Relaxed structures: Y2AlCo3

In Y2AlCo3, a fraction x of the Co atoms was replaced by Ir. Every composition used one cell of 6 atoms with 3 of these sites, and the atoms and the lattice relaxed.

Y2AlCo3 (R-3m), relaxed in r2SCAN (VASP):
{"group": "R-3m", "cell": {"a": 5.321, "c": 11.55}, "sites": [["Al", "3a", 0, 0, 0], ["Co", "9d", 0, 0.5, 0.5], ["Y", "6c", 0, 0, 0.3706]]}

Y2AlCo3 (R-3m), relaxed in SCAN+rVV10 (VASP):
{"group": "R-3m", "cell": {"a": 5.303, "c": 11.423}, "sites": [["Al", "3a", 0, 0, 0], ["Co", "9d", 0, 0.5, 0.5], ["Y", "6c", 0, 0, 0.3706]]}

Y2AlCo2Ir (C2/m), relaxed in PBEsol (VASP):
{"group": "C2/m", "cell": {"a": 8.401, "b": 5.27, "c": 5.074, "beta": 120.69}, "sites": [["Al", "2a", 0, 0, 0], ["Co", "4e", 0.25, 0.25, 0], ["Ir", "2c", 0, 0, 0.5], ["Y", "4i", 0.124, 0.5, 0.3685]]}

Y2AlCo2Ir (C2/m), relaxed in SCAN+rVV10 (VASP):
{"group": "C2/m", "cell": {"a": 8.381, "b": 5.292, "c": 5.036, "beta": 120.13}, "sites": [["Al", "2a", 0, 0, 0], ["Co", "4e", 0.25, 0.25, 0], ["Ir", "2c", 0, 0, 0.5], ["Y", "4i", 0.1248, 0.5, 0.3695]]}

Y2AlCoIr2 (C2/m), relaxed in PBEsol (VASP):
{"group": "C2/m", "cell": {"a": 8.549, "b": 5.524, "c": 4.985, "beta": 121.08}, "sites": [["Al", "2a", 0, 0, 0], ["Co", "2c", 0, 0, 0.5], ["Ir", "4e", 0.25, 0.25, 0], ["Y", "4i", 0.1278, 0.5, 0.3758]]}

Y2AlIr3 (R-3m), relaxed in PBEsol (VASP):
{"group": "R-3m", "cell": {"a": 5.521, "c": 11.93}, "sites": [["Al", "3a", 0, 0, 0], ["Ir", "9d", 0, 0.5, 0.5], ["Y", "6c", 0, 0, 0.3734]]}
